Relaxed structures: In0.25Al0.125Ga0.625N/GaN on GaN(0001)

Each layer is strained to the substrate's lattice, and an alloy is one quasirandom cell.

A superlattice of the two layers (Al3Ga38In7N48), relaxed in r2SCAN:
96
Lattice="6.364 0 0 -3.182 5.5114 0 0 0 31.6618" pbc="T T T"
N 1.582 0.805 0.573
N 4.791 0.807 0.556
N 0.003 3.761 0.627
N 3.19 3.779 0.669
Ga -1.566 4.598 1.347
Ga 1.578 4.603 1.329
In -0.001 1.828 1.425
In 3.191 1.814 1.376
N -1.454 4.626 3.338
N 1.468 4.634 3.299
N 3.2 1.724 3.479
N -0.006 1.868 3.559
Al 0.026 3.696 4.047
Ga 1.604 0.908 4.101
Ga 4.77 0.884 4.137
In 3.174 3.704 4.088
N 0.144 3.663 5.945
N 1.599 1.012 6.032
N 4.777 0.866 6.117
N 3.063 3.645 6.192
Ga 0.013 1.861 6.693
Al 1.578 4.579 6.749
Ga 3.177 1.829 6.766
In -1.548 4.581 6.788
N 1.567 4.582 8.647
N 3.169 1.841 8.732
N -0.006 1.858 8.675
N -1.598 4.582 8.878
Ga 4.773 0.902 9.317
Ga 1.569 0.929 9.376
Ga 0.013 3.677 9.408
Ga 3.144 3.687 9.401
N 4.784 0.813 11.236
N 1.564 0.837 11.282
N 0.004 3.764 11.341
N 3.162 3.783 11.366
Ga -1.583 4.612 12.015
Ga 1.567 4.614 12.044
In -0.02 1.838 12.146
In 3.186 1.821 12.081
N -1.465 4.635 14.005
N 1.457 4.64 14.021
N 3.181 1.737 14.188
N -0.006 1.882 14.278
Ga 1.595 0.895 14.814
Ga 4.761 0.898 14.826
Al -0.006 3.714 14.757
In 3.18 3.721 14.794
N -0.004 3.698 16.676
N 1.588 0.906 16.766
N 4.77 0.907 16.774
N 3.179 3.68 16.907
Ga 3.178 1.821 17.433
Ga -0.002 1.855 17.376
Ga -1.572 4.595 17.442
Ga 1.566 4.594 17.443
N -0.001 1.846 19.337
N 3.18 1.829 19.375
N -1.581 4.594 19.38
N 1.578 4.594 19.38
Ga 1.584 0.923 20.006
Ga 4.777 0.923 20.004
Ga -0.001 3.669 20.023
Ga 3.18 3.673 19.995
N 1.588 0.92 21.95
N 4.777 0.92 21.949
N 3.182 3.674 21.945
N 0 3.671 21.962
Ga 0 1.834 22.599
Ga 3.182 1.837 22.586
Ga -1.593 4.593 22.589
Ga 1.594 4.594 22.589
N 0.002 1.834 24.541
N 3.184 1.834 24.532
N -1.59 4.593 24.534
N 1.594 4.593 24.534
Ga 1.595 0.918 25.179
Ga 4.773 0.918 25.18
Ga 0.002 3.673 25.171
Ga 3.184 3.671 25.171
N 1.596 0.917 27.125
N 4.774 0.917 27.127
N 0.003 3.672 27.112
N 3.186 3.669 27.112
Ga 0.004 1.839 27.761
Ga 3.184 1.841 27.771
Ga -1.589 4.585 27.751
Ga 1.596 4.584 27.751
N 0.005 1.842 29.706
N 3.184 1.845 29.723
N -1.589 4.578 29.689
N 1.598 4.576 29.689
Ga 1.59 0.899 30.325
Ga 4.782 0.899 30.315
Ga 0.004 3.682 30.347
Ga 3.188 3.69 30.369

A superlattice of the two layers (Al4Ga38In6N48), relaxed in r2SCAN:
96
Lattice="6.364 0 0 -3.182 5.5114 0 0 0 31.6618" pbc="T T T"
N 3.203 1.721 0.646
N -0.002 1.871 0.728
N -1.455 4.619 0.701
N 1.473 4.63 0.659
Ga 1.607 0.928 1.342
Al 0.028 3.675 1.342
Ga 4.774 0.903 1.381
In 3.175 3.665 1.385
N 0.143 3.646 3.238
N 1.604 1.028 3.286
N 4.777 0.874 3.379
N 3.068 3.64 3.487
Ga 0.016 1.854 3.983
Al 1.578 4.579 4.023
Ga 3.18 1.828 4.056
In -1.545 4.596 4.056
N 1.569 4.58 5.93
N 0 1.85 5.969
N 3.171 1.835 6.026
N -1.593 4.582 6.157
Ga 4.777 0.897 6.609
Ga 1.574 0.922 6.679
Ga 0.015 3.675 6.696
Ga 3.15 3.686 6.687
N 4.79 0.807 8.528
N 1.571 0.83 8.591
N 0.008 3.761 8.639
N 3.171 3.779 8.663
Ga -1.577 4.605 9.33
Ga 1.575 4.611 9.341
In -0.019 1.832 9.447
In 3.196 1.818 9.383
N -1.46 4.629 11.341
N 1.466 4.642 11.319
N 3.2 1.731 11.495
N -0.011 1.874 11.583
Ga 1.602 0.91 12.114
Al 0.019 3.704 12.068
In 3.173 3.711 12.117
Ga 4.767 0.889 12.163
N 0.138 3.67 13.979
N 4.776 0.868 14.145
N 1.596 1.015 14.051
N 3.062 3.651 14.23
Ga 0.011 1.862 14.722
Ga 3.176 1.827 14.789
In -1.551 4.594 14.834
Al 1.574 4.586 14.789
N -0.006 1.85 16.712
N 1.564 4.594 16.699
N 3.169 1.831 16.753
N -1.597 4.596 16.936
Ga 1.575 0.945 17.441
Ga 4.768 0.917 17.384
Ga 0.012 3.665 17.447
Ga 3.144 3.669 17.422
N 4.769 0.919 19.35
N 1.58 0.933 19.387
N 0.005 3.668 19.39
N 3.16 3.671 19.375
Ga -0.012 1.836 20.032
Ga 3.179 1.837 20.02
Ga -1.601 4.593 20
Ga 1.585 4.599 20.029
N -0.007 1.836 21.98
N 3.182 1.837 21.971
N -1.596 4.593 21.959
N 1.588 4.597 21.977
Ga 1.589 0.916 22.612
Ga 4.768 0.919 22.626
Ga -0.006 3.678 22.614
Ga 3.181 3.675 22.614
N 1.594 0.917 24.564
N 4.772 0.918 24.574
N 0 3.676 24.566
N 3.184 3.674 24.566
Ga 0.003 1.837 25.204
Ga 3.181 1.839 25.216
Ga -1.591 4.593 25.213
Ga 1.594 4.59 25.213
N 0.007 1.836 27.151
N 3.184 1.839 27.169
N -1.588 4.592 27.164
N 1.598 4.589 27.164
Ga 1.591 0.918 27.807
Ga 4.783 0.919 27.794
Ga 0.004 3.669 27.8
Ga 3.189 3.675 27.823
N 4.792 0.92 29.738
N 0.006 3.664 29.744
N 1.588 0.917 29.758
N 3.192 3.675 29.785
Ga 0.002 1.837 30.42
Ga 3.196 1.815 30.383
Ga -1.564 4.596 30.412
Ga 1.581 4.603 30.389
